Relaxed surfaces of BaAg6Sn2 (P4/mmm)

Miller indices refer to the conventional cell with roughly a = 4.9 Å, c = 8.9 Å. A slab's termination, or an adsorbate's site, needn't be the most stable one. Unless it was free, the lattice is the bulk crystal's, which may come from another functional.

A (112) slab (24 Ag, 4 Ba and 8 Sn atoms), relaxed in r2SCAN+rVV10 with the first 16 atoms held:
36
Lattice="6.7328 0 0 0 11.148 0 0 0 25.5976" pbc="T T F"
Ag 1.683 10.835 11.047
Ag 5.05 10.835 11.047
Ba 0 3.016 11.457
Ag 0 8.59 11.457
Ag 3.366 8.59 11.457
Ag 1.683 6.344 11.868
Ag 5.05 6.344 11.868
Sn 3.366 4.169 12.331
Sn 0 10.977 13.266
Ag 1.683 8.802 13.73
Ag 5.05 8.802 13.73
Ba 3.366 0.982 14.14
Ag 0 6.556 14.14
Ag 3.366 6.556 14.14
Ag 1.683 4.311 14.551
Ag 5.05 4.311 14.551
Sn 0 3.774 7.683
Ba 3.366 4.935 8.636
Ag 1.426 1.582 8.664
Ag 5.307 1.582 8.664
Ag 0 10.297 8.847
Ag 3.366 10.438 8.865
Ag 1.805 8.161 9.246
Ag 4.928 8.161 9.246
Sn 0 6.045 9.483
Sn 3.366 1.849 10.594
Sn 0 2.149 15.004
Sn 3.366 9.101 16.114
Ag 1.561 6.985 16.351
Ag 5.171 6.985 16.351
Ag 0 4.708 16.733
Ag 3.366 4.849 16.75
Ag 1.94 2.416 16.934
Ag 4.793 2.416 16.934
Ba 0 10.211 16.962
Sn 3.366 0.224 17.915

A (111) slab (24 Ag, 4 Ba and 8 Sn atoms), relaxed in r2SCAN+rVV10 with the first 13 atoms held:
36
Lattice="6.7328 0 0 3.3664 9.5016 0 0 0 27.3642" pbc="T T F"
Ag 1.683 0.924 12.076
Ag 5.05 0.924 12.076
Sn 6.733 5.763 12.109
Ba 3.366 7.116 12.622
Sn 6.733 8.47 13.135
Ag 1.683 3.807 13.168
Ag 5.05 3.807 13.168
Ag 3.366 1.769 14.196
Ag 6.733 1.769 14.196
Ag 5.05 9.233 15.224
Ag 8.416 9.233 15.224
Sn 3.366 4.57 15.257
Ba 6.733 5.923 15.77
Ag 3.366 3.975 8.2
Ag 6.733 3.808 8.278
Sn 3.366 6.836 8.67
Ag 1.861 1.875 9.123
Ag 4.872 1.875 9.123
Ba 6.733 8.171 9.296
Sn 3.366 9.477 9.892
Ag 5.036 5.099 10.075
Ag 8.43 5.099 10.075
Ag 6.733 2.942 11.061
Ag 3.366 3.031 11.131
Ag 1.541 2.775 16.329
Ag 5.192 2.775 16.329
Sn 3.366 7.329 16.367
Ag 3.366 0.761 17.081
Ag 6.733 0.622 17.311
Ag 5.274 8.153 18.253
Ag 8.191 8.153 18.253
Sn 6.733 3.526 18.662
Ba 3.366 4.905 19.051
Ag 1.901 1.544 19.195
Ag 4.832 1.544 19.195
Sn 6.733 6.25 19.666

A (114) slab (36 Ag, 6 Ba and 12 Sn atoms), relaxed in r2SCAN+rVV10 with the first 20 atoms held:
54
Lattice="6.7328 0 0 0 16.1328 0 0 0 26.3621" pbc="T T F"
Sn 3.366 4.096 11.046
Sn 0 8.501 11.608
Ag 1.683 10.706 11.894
Ag 5.05 10.706 11.894
Ba 0 4.894 12.254
Ag 0 12.96 12.254
Ag 3.366 12.96 12.254
Ag 1.683 15.214 12.614
Ag 5.05 15.214 12.614
Sn 0 1.287 12.9
Sn 3.366 5.691 13.462
Ag 1.683 7.896 13.748
Ag 5.05 7.896 13.748
Ba 3.366 2.084 14.108
Ag 0 10.15 14.108
Ag 3.366 10.15 14.108
Ag 1.683 12.404 14.468
Ag 5.05 12.404 14.468
Sn 3.366 14.61 14.754
Sn 0 2.881 15.316
Sn 0 14.388 7.897
Ag 1.865 0.275 8.282
Ag 4.868 0.275 8.282
Ag 0 2.39 8.437
Ag 3.366 2.585 8.576
Ba 0 10.776 8.699
Sn 0 7.141 9.015
Ag 1.419 4.731 9.172
Ag 5.314 4.731 9.172
Sn 3.366 11.405 9.738
Ag 1.749 13.651 10.002
Ag 4.984 13.651 10.002
Ba 3.366 7.77 10.409
Ag 0 15.81 10.399
Ag 3.366 15.935 10.543
Ag 1.585 2.01 10.742
Ag 5.148 2.01 10.742
Ag 1.782 4.968 15.621
Ag 4.951 4.968 15.621
Ag 0 7.175 15.819
Ag 3.366 7.3 15.963
Ba 0 15.34 15.953
Ag 1.617 9.459 16.36
Ag 5.116 9.459 16.36
Sn 0 11.705 16.624
Ag 1.947 2.246 17.19
Ag 4.785 2.246 17.19
Sn 3.366 15.969 17.347
Ba 3.366 12.334 17.663
Ag 0 4.393 17.786
Ag 3.366 4.588 17.925
Ag 1.501 6.702 18.08
Ag 5.231 6.702 18.08
Sn 3.366 8.723 18.465

A (223) slab (42 Ag, 7 Ba and 14 Sn atoms), relaxed in r2SCAN+rVV10 with the first 23 atoms held:
63
Lattice="6.7328 0 0 3.3664 20.4397 0 0 0 26.0271" pbc="T T F"
Ba 6.733 4.398 11.542
Ag 1.683 7.752 11.512
Ag 5.05 7.752 11.512
Ag 1.683 1.044 11.572
Ag 5.05 1.044 11.572
Sn 3.366 5.657 12.257
Sn 6.733 12.528 12.29
Ag 3.366 19.312 12.274
Ag 6.733 19.312 12.274
Ag 5.05 10.433 13.035
Ag 8.416 10.433 13.035
Ba 3.366 13.786 13.005
Ag 5.05 17.14 12.975
Ag 8.416 17.14 12.975
Ag 3.366 8.261 13.737
Ag 6.733 8.261 13.737
Sn 6.733 15.045 13.72
Sn 6.733 1.477 13.754
Ag 1.683 6.089 14.439
Ag 5.05 6.089 14.439
Ba 3.366 2.735 14.469
Ag 5.05 19.821 14.499
Ag 8.416 19.821 14.499
Sn 6.729 4.684 7.687
Ba 3.364 5.909 8.486
Ag 1.904 9.197 8.857
Ag 4.827 9.196 8.858
Ag 1.428 2.642 8.953
Ag 5.304 2.637 8.952
Sn 3.366 14.115 9.135
Sn 6.731 7.179 9.169
Ag 6.735 0.257 9.448
Ag 3.364 0.402 9.44
Ba 6.73 15.374 9.93
Ag 5.171 18.641 10.13
Ag 8.294 18.644 10.128
Ag 4.923 12.1 10.188
Ag 8.54 12.1 10.185
Sn 3.362 16.583 10.652
Sn 3.367 3.132 10.846
Ag 6.733 9.929 10.819
Ag 3.366 9.959 10.98
Ag 3.366 17.561 15.109
Sn 6.734 3.997 15.162
Ag 6.734 17.672 15.206
Sn 3.369 10.985 15.367
Ag 1.552 8.94 15.883
Ag 5.181 8.938 15.882
Ag 5.062 15.374 15.855
Ag 8.407 15.37 15.852
Ba 6.735 12.182 16.116
Ag 6.735 6.741 16.57
Ag 3.365 6.905 16.558
Sn 3.368 0.03 16.816
Sn 3.369 13.453 16.929
Ag 1.933 4.535 17.052
Ag 4.8 4.538 17.05
Ag 4.863 18.471 17.257
Ag 8.606 18.476 17.258
Ba 6.733 1.246 17.537
Ag 3.364 16.239 17.836
Ag 6.739 16.436 17.815
Sn 3.368 2.499 18.3

A (214) slab (42 Ag, 7 Ba and 14 Sn atoms), relaxed in r2SCAN+rVV10 with the first 25 atoms held:
63
Lattice="10.6455 0 0 4.2582 12.3075 0 0 0 26.2613" pbc="T T F"
Ag 3.194 0.1 11.272
Ag 2.129 4.535 11.444
Sn 9.581 10.621 11.51
Ag 4.258 2.686 11.743
Ba 6.387 8.84 11.743
Ag 6.387 0.836 12.041
Sn 3.194 7.058 11.976
Ag 5.323 5.272 12.213
Ag 7.452 3.422 12.511
Ag 9.581 1.573 12.809
Ag 8.516 6.009 12.982
Sn 5.323 12.094 13.047
Ag 10.645 4.159 13.28
Ba 12.775 10.313 13.28
Sn 9.581 8.531 13.513
Ag 2.129 2.309 13.578
Ag 11.71 6.745 13.75
Ag 3.194 4.896 14.048
Ag 5.323 3.046 14.346
Ag 4.258 7.482 14.519
Sn 7.452 1.26 14.584
Ag 6.387 5.632 14.817
Ba 8.516 11.786 14.817
Sn 5.323 10.004 15.05
Ag 8.516 3.783 15.115
Ag 13.97 11.505 8.137
Sn 7.48 7.672 8.267
Ag 10.564 1.768 8.48
Ag 5.456 9.541 8.559
Ba 4.284 5.859 8.652
Sn 11.819 4.15 8.844
Ag 6.209 12.214 8.759
Ag 3.289 2.365 9.207
Ag 8.177 10.237 9.163
Ag 5.35 0.523 9.458
Sn 13.705 9.021 9.784
Ag 6.29 3.108 9.928
Ag 11.765 10.953 9.879
Ag 8.404 1.246 10.128
Ba 10.612 7.323 10.127
Sn 7.446 5.631 10.305
Ag 9.576 3.806 10.614
Ag 4.114 11.6 10.678
Ag 1.056 1.981 10.998
Ag 7.392 8.209 15.104
Ag 9.548 6.367 15.548
Ag 11.674 4.485 15.903
Ag 10.784 9.033 16.118
Sn 3.207 2.72 16.247
Ba 10.671 1.014 16.417
Ag 12.854 6.999 16.353
Ag 13.687 9.61 16.554
Ag 4.385 5.241 16.657
Sn 11.832 11.602 16.805
Ag 5.335 7.851 17.086
Ag 7.289 5.906 17.367
Ag 6.602 10.564 17.411
Sn 9.513 4.294 17.73
Ag 8.401 8.456 17.661
Ba 6.382 2.483 17.907
Ag 9.385 11.059 17.895
Ag 10.637 6.831 18
Sn 3.205 0.733 18.339

A (212) slab (72 Ag, 12 Ba and 24 Sn atoms), relaxed in r2SCAN+rVV10 with the first 40 atoms held:
108
Lattice="13.0234 0 0 0.8994 16.1077 0 0 0 27.3199" pbc="T T F"
Ag 6.512 2.814 11.74
Ba 13.023 2.814 11.74
Ba 6.961 10.868 11.74
Ag 13.473 10.868 11.74
Ag 3.72 2.413 12.034
Ag 10.681 10.467 12.034
Sn 0.753 6.385 12.074
Sn 7.714 14.439 12.074
Ag 11.044 5.932 12.406
Ag 4.982 13.986 12.406
Ag 8.252 5.531 12.7
Ag 2.19 13.585 12.7
Ag 5.46 5.13 12.994
Ag 12.421 13.184 12.994
Sn 2.728 4.678 13.326
Sn 9.689 12.732 13.326
Ag 5.823 0.595 13.366
Ag 12.784 8.649 13.366
Ag 3.031 0.194 13.66
Ba 9.543 0.194 13.66
Ba 3.481 8.248 13.66
Ag 9.992 8.248 13.66
Sn 10.295 3.765 13.994
Ag 7.2 7.847 13.954
Sn 4.234 11.819 13.994
Ag 1.138 15.901 13.954
Ag 7.563 3.312 14.326
Ag 1.501 11.366 14.326
Ag 4.771 2.911 14.62
Ag 11.733 10.965 14.62
Ag 1.979 2.511 14.914
Ag 8.941 10.564 14.914
Sn 12.271 2.058 15.246
Sn 6.209 10.112 15.246
Ag 9.304 6.029 15.286
Ag 3.242 14.083 15.286
Ag 6.512 5.628 15.58
Ba 13.023 5.628 15.58
Ba 6.961 13.682 15.58
Ag 13.473 13.682 15.58
Sn 0.647 3.692 8.05
Ba 1.04 16.104 7.999
Sn 7.623 11.724 8.064
Ag 6.375 0.097 8.377
Ag 4.524 15.672 8.518
Ag 10.442 7.487 8.587
Ag 11.104 3.242 8.903
Ag 5.04 11.37 8.941
Ag 8.118 2.795 9.099
Ag 2.104 10.965 9.108
Sn 2.628 2.057 9.346
Ag 5.353 2.559 9.266
Sn 9.582 10.014 9.341
Ag 12.348 10.531 9.28
Ag 6.445 13.776 9.579
Ba 3.372 5.514 9.685
Ag 12.459 5.669 9.673
Sn 10.246 0.821 9.787
Sn 4.172 8.949 9.826
Ba 10.324 13.489 9.78
Ag 3.546 13.476 9.915
Ag 9.615 5.289 9.987
Ag 6.842 5.005 10.135
Ag 0.757 13.085 10.09
Ag 1.506 8.576 10.533
Ag 7.702 0.517 10.717
Ag 4.834 0.169 10.866
Ag 11.738 8.213 10.852
Ag 8.9 7.837 11.073
Ag 2.888 15.948 11.086
Sn 6.152 7.375 11.316
Sn 13.13 15.411 11.368
Ag 9.381 2.983 11.537
Ag 3.351 11.119 11.524
Ag 3.642 5.46 15.783
Ag 10.571 13.431 15.796
Sn 6.872 1.067 16.004
Sn 0.793 9.14 15.952
Ag 4.124 0.606 16.247
Ag 11.035 8.602 16.234
Ag 1.285 0.23 16.468
Ag 8.189 8.274 16.454
Ag 5.322 7.926 16.603
Ag 12.417 15.974 16.787
Ag 6.181 3.438 17.185
Ag 13.166 11.465 17.229
Ag 3.408 3.154 17.333
Ag 10.377 11.075 17.405
Sn 2.777 7.621 17.533
Ba 3.599 11.061 17.54
Sn 9.751 15.601 17.494
Ag 0.564 2.774 17.647
Ba 9.651 2.929 17.635
Ag 7.477 10.774 17.741
Sn 10.395 6.385 17.974
Ag 1.575 14.02 18.04
Sn 4.341 14.536 17.979
Ag 7.67 5.884 18.054
Ag 4.905 5.647 18.221
Ag 11.819 13.585 18.212
Ag 1.919 5.2 18.417
Ag 8.883 13.18 18.379
Ag 2.581 0.955 18.733
Ag 9.398 8.878 18.802
Ag 6.648 8.345 18.943
Sn 12.376 4.75 19.27
Ba 12.883 8.447 19.321
Sn 6.3 12.826 19.255

A (213) slab (36 Ag, 6 Ba and 12 Sn atoms), relaxed in r2SCAN+rVV10 with the first 21 atoms held:
54
Lattice="10.6455 0 0 -2.1291 10.9428 0 0 0 26.2434" pbc="T T F"
Ag 0 0.751 11.358
Ag 2.129 7.948 11.428
Ag 0 9.821 11.393
Ag 3.194 1.373 12.222
Sn 1.065 3.174 12.238
Ba 4.258 4.971 12.257
Sn 7.452 6.768 12.277
Ag 5.323 8.569 12.293
Ag 3.194 10.442 12.257
Ag 8.516 0.121 13.122
Ag 6.387 1.994 13.086
Ag 8.516 9.191 13.157
Ag 1.065 0.742 13.986
Ag 9.581 2.615 13.951
Sn 7.452 4.417 13.967
Ba 0 6.214 13.986
Sn 3.194 8.01 14.006
Ag 1.065 9.812 14.021
Ag 2.129 3.237 14.815
Ag 4.258 1.364 14.85
Ag 4.258 10.433 14.886
Ag 6.371 9.235 8.137
Ag 8.578 7.511 8.384
Sn 5.379 4.326 8.605
Sn 9.648 0.769 8.699
Ba 2.17 2.482 8.753
Ag -0.921 10.025 8.826
Ag 1.023 8.05 8.934
Ag 3.387 6.148 9.192
Ag 1.981 10.573 9.639
Ag 6.188 6.755 9.72
Ag 4.122 8.762 9.678
Sn 1.007 5.446 10.347
Sn 5.354 2.013 10.384
Ba 8.5 3.768 10.403
Ag 7.517 0.198 10.474
Ag 7.535 9.222 10.575
Ag -0.941 7.27 10.843
Ag 7.445 1.948 15.636
Ag 5.32 3.851 15.67
Ag 9.561 0.034 15.76
Ba 6.391 7.491 15.836
Sn -1.084 9.142 15.843
Sn 3.292 5.699 15.899
Ag 8.759 4.464 16.44
Ag 2.238 0.597 16.57
Ag 0.126 2.452 16.583
Ag 0.884 5.088 17.076
Ag 3.047 3.108 17.332
Ag 5.243 1.401 17.39
Ba 2.111 8.754 17.447
Sn -1.123 6.885 17.646
Sn 5.255 10.588 17.556
Ag 8.5 2.107 18.111

A (100) slab (18 Ag, 3 Ba and 6 Sn atoms), relaxed in r2SCAN+rVV10 with the first 9 atoms held:
27
Lattice="4.7608 0 0 0 8.8852 0 0 0 27.702" pbc="T T F"
Sn 2.38 1.447 12.661
Ag 0 2.901 12.661
Ag 2.38 4.443 12.661
Ag 0 5.984 12.661
Sn 2.38 7.438 12.661
Ba 0 0 15.041
Ag 2.38 2.901 15.041
Ag 0 4.443 15.041
Ag 2.38 5.984 15.041
Sn 2.38 1.472 7.721
Sn 2.38 7.413 7.721
Ag 0 2.882 8.048
Ag 2.38 4.443 7.985
Ag 0 6.004 8.048
Ba 0 0 10.235
Ag 2.38 2.824 10.249
Ag 2.38 6.061 10.249
Ag 0 4.443 10.344
Ag 2.38 4.443 17.288
Ag 0 2.904 17.438
Ag 0 5.981 17.438
Sn 2.38 1.446 17.481
Sn 2.38 7.44 17.481
Ba 0 0 19.746
Ag 2.38 3.038 19.738
Ag 2.38 5.848 19.738
Ag 0 4.443 19.888

A (102) slab (24 Ag, 4 Ba and 8 Sn atoms), relaxed in r2SCAN+rVV10 with the first 15 atoms held:
36
Lattice="4.7608 0 0 0 13.0234 0 0 0 28.2953" pbc="T T F"
Sn 2.38 5.309 12.206
Ag 0 11.885 12.275
Ba 0 2.581 12.772
Ag 0 9.093 12.772
Ag 0 6.301 13.269
Sn 2.38 12.877 13.338
Ag 2.38 10.145 13.899
Ag 2.38 7.353 14.396
Ag 2.38 4.561 14.893
Sn 2.38 1.828 15.454
Ag 0 8.404 15.523
Ag 0 5.612 16.02
Ba 0 12.124 16.02
Ag 0 2.82 16.517
Sn 2.38 9.396 16.586
Ag 2.38 1.139 8.141
Ag 2.38 11.472 8.563
Sn 2.38 8.76 8.926
Ag 0 2.342 9.245
Ag 0 12.641 9.45
Ba 0 6.166 9.507
Sn 2.38 3.502 9.906
Ag 0 9.847 9.973
Ag 2.38 0.678 10.761
Ag 2.38 10.775 11.208
Ag 2.38 8.021 11.646
Ag 2.38 6.666 17.173
Ag 2.38 3.903 17.597
Ag 2.38 0.918 18.207
Ag 0 4.923 18.788
Sn 2.38 11.161 18.965
Ag 0 2.148 19.187
Ba 0 8.511 19.29
Ag 0 12.451 19.275
Sn 2.38 5.872 19.911
Ag 2.38 3.107 20.2

A (213) slab (72 Ag, 12 Ba and 24 Sn atoms), relaxed in r2SCAN+rVV10 with the first 42 atoms held:
108
Lattice="11.148 0 0 4.0662 20.899 0 0 0 26.2434" pbc="T T F"
Ag 9.428 6.842 11.428
Ag 11.673 8.574 11.393
Ag 2.771 10.306 11.358
Ag 11.461 17.291 11.428
Ag 13.706 19.023 11.393
Ag 4.804 20.756 11.358
Ag 2.771 7.052 12.222
Sn 4.946 8.798 12.238
Ag 4.804 17.502 12.222
Sn 6.979 19.248 12.238
Sn 7.253 1.842 12.277
Ag 9.428 3.588 12.293
Ba 6.099 5.32 12.257
Ag 11.673 5.32 12.257
Sn 9.286 12.292 12.277
Ag 11.461 14.038 12.293
Ba 8.132 15.77 12.257
Ag 13.706 15.77 12.257
Ag 0.525 2.067 13.122
Ag 2.771 3.799 13.086
Ag 2.558 12.516 13.122
Ag 4.804 14.248 13.086
Ag 9.428 0.335 13.157
Ag 11.461 10.784 13.157
Ag 2.771 0.545 13.951
Sn 4.946 2.291 13.967
Sn 9.286 5.785 14.006
Ag 11.461 7.531 14.021
Ag 2.558 9.263 13.986
Ba 8.132 9.263 13.986
Ag 4.804 10.995 13.951
Sn 6.979 12.741 13.967
Sn 11.319 16.234 14.006
Ag 13.494 17.98 14.021
Ag 4.592 19.712 13.986
Ba 10.166 19.712 13.986
Ag 4.804 7.741 14.815
Ag 6.837 18.191 14.815
Ag 11.461 4.277 14.886
Ag 2.558 6.009 14.85
Ag 13.494 14.727 14.886
Ag 4.592 16.459 14.85
Ag 9.757 2.452 8.144
Ag 11.901 12.873 8.128
Ag 9.795 11.036 8.383
Sn 5.249 4.346 8.614
Sn 7.262 14.798 8.59
Sn 0.792 0.857 8.684
Ba 4.062 7.859 8.747
Sn 2.975 11.291 8.7
Ag 12.051 9.443 8.826
Ba 6.034 18.316 8.799
Ag 9.744 7.906 8.934
Ag 11.76 18.171 8.913
Ag 13.864 19.994 8.854
Ag 7.426 5.963 9.174
Ag 9.406 16.413 9.185
Ag 12.04 6.489 9.642
Ag 9.858 4.738 9.676
Ag 9.489 13.528 9.71
Ag 11.839 15.172 9.665
Ag 14.069 16.893 9.669
Ag 7.487 3.14 9.808
Sn 7.187 8.424 10.345
Sn 9.261 18.903 10.342
Ba 4.042 1.391 10.404
Sn 3.009 4.834 10.386
Ba 6.134 11.834 10.407
Sn 5.028 15.244 10.395
Ag 0.829 3.061 10.489
Ag 2.807 13.497 10.466
Ag 9.679 1.357 10.606
Ag 11.675 11.747 10.573
Ag 11.467 20.533 10.588
Ag 9.349 9.985 10.843
Ag 4.882 4.598 15.4
Ag 4.553 13.226 15.637
Ag 2.557 2.836 15.67
Ag 6.831 14.949 15.655
Ag 0.277 1.086 15.777
Ba 8.097 2.749 15.836
Ag 2.255 11.522 15.755
Ba 10.19 13.192 15.839
Sn 13.27 20.238 15.849
Sn 7.045 6.16 15.898
Sn 11.222 9.749 15.857
Sn 9.037 16.579 15.902
Ag 6.745 11.443 16.436
Ag 4.743 1.055 16.533
Ag 2.192 8.095 16.601
Ag 4.374 9.845 16.567
Ag 4.229 18.589 16.574
Ag 6.459 20.31 16.579
Ag 6.806 8.621 17.07
Ag 8.892 19.069 17.059
Ag 4.488 6.678 17.31
Ag 6.538 17.311 17.331
Ag 2.18 5.14 17.417
Ag 4.434 15.488 17.39
Ba 12.264 17.166 17.445
Sn 11.257 3.292 17.544
Ba 10.169 6.724 17.496
Sn 8.983 10.237 17.63
Sn 13.44 13.726 17.559
Sn 11.036 20.684 17.654
Ag 4.437 3.547 17.86
Ag 2.331 1.71 18.115
Ag 4.475 12.131 18.1

A (201) slab (60 Ag, 10 Ba and 20 Sn atoms), relaxed in r2SCAN+rVV10 with the first 32 atoms held:
90
Lattice="9.5216 0 0 0 18.3971 0 0 0 27.2966" pbc="T T F"
Ag 0 5.164 11.748
Ag 4.761 5.164 11.748
Ag 2.38 14.363 11.748
Ag 7.141 14.363 11.748
Sn 2.38 6.568 12.124
Sn 7.141 6.568 12.124
Ba 0 17.165 12.499
Ba 4.761 17.165 12.499
Sn 2.38 9.365 12.873
Sn 7.141 9.365 12.873
Ag 2.38 1.57 13.249
Ag 7.141 1.57 13.249
Ag 0 10.769 13.249
Ag 4.761 10.769 13.249
Ag 0 3.059 13.648
Ag 4.761 3.059 13.648
Ag 2.38 12.258 13.648
Ag 7.141 12.258 13.648
Ag 2.38 4.548 14.047
Ag 7.141 4.548 14.047
Ag 0 13.747 14.047
Ag 4.761 13.747 14.047
Sn 2.38 15.151 14.423
Sn 7.141 15.151 14.423
Ba 0 7.351 14.798
Ba 4.761 7.351 14.798
Sn 2.38 17.947 15.172
Sn 7.141 17.947 15.172
Ag 0 0.954 15.549
Ag 4.761 0.954 15.549
Ag 2.38 10.153 15.549
Ag 7.141 10.153 15.549
Ba 0 0.071 8.027
Sn 2.38 10.78 8.208
Sn 7.141 10.78 8.208
Ag 4.761 12.028 8.742
Ag 2.443 2.852 8.842
Ag 7.079 2.852 8.842
Ag 0 12.03 8.751
Ag 4.761 4.387 9.047
Ag 0 4.147 9.069
Ag 2.377 13.47 9.106
Ag 7.145 13.47 9.106
Ag 2.323 5.587 9.535
Ag 7.198 5.587 9.535
Ag 4.761 14.928 9.615
Ag 0 14.969 9.628
Sn 2.404 16.301 9.56
Sn 7.117 16.301 9.56
Ba 0 8.572 10.039
Ba 4.761 8.555 10.027
Sn 2.437 0.649 10.516
Sn 7.085 0.649 10.516
Ag 4.761 2.153 10.876
Ag 2.373 11.313 10.945
Ag 7.148 11.313 10.945
Ag 0 2.02 11.003
Ag 0 12.842 11.402
Ag 4.761 12.82 11.407
Ag 2.364 3.603 11.488
Ag 7.157 3.603 11.488
Ag 2.396 2.515 15.808
Ag 7.125 2.515 15.808
Ag 0 11.695 15.889
Ag 4.761 11.674 15.894
Ag 4.761 4.099 16.294
Ag 0 3.965 16.42
Ag 2.388 13.202 16.352
Ag 7.134 13.202 16.352
Sn 2.324 5.47 16.781
Sn 7.198 5.47 16.781
Ba 4.761 15.944 17.257
Ba 0 15.961 17.27
Sn 2.357 8.215 17.736
Sn 7.165 8.215 17.736
Ag 4.761 9.547 17.668
Ag 0 9.588 17.681
Ag 2.438 0.531 17.762
Ag 7.084 0.531 17.762
Ag 0 1.732 18.25
Ag 4.761 1.972 18.228
Ag 2.384 11.045 18.19
Ag 7.138 11.045 18.19
Ag 2.318 3.266 18.455
Ag 7.203 3.266 18.455
Ag 4.761 12.485 18.546
Ag 0 12.487 18.554
Sn 2.381 13.735 19.088
Sn 7.141 13.735 19.088
Ba 4.761 6.048 19.269
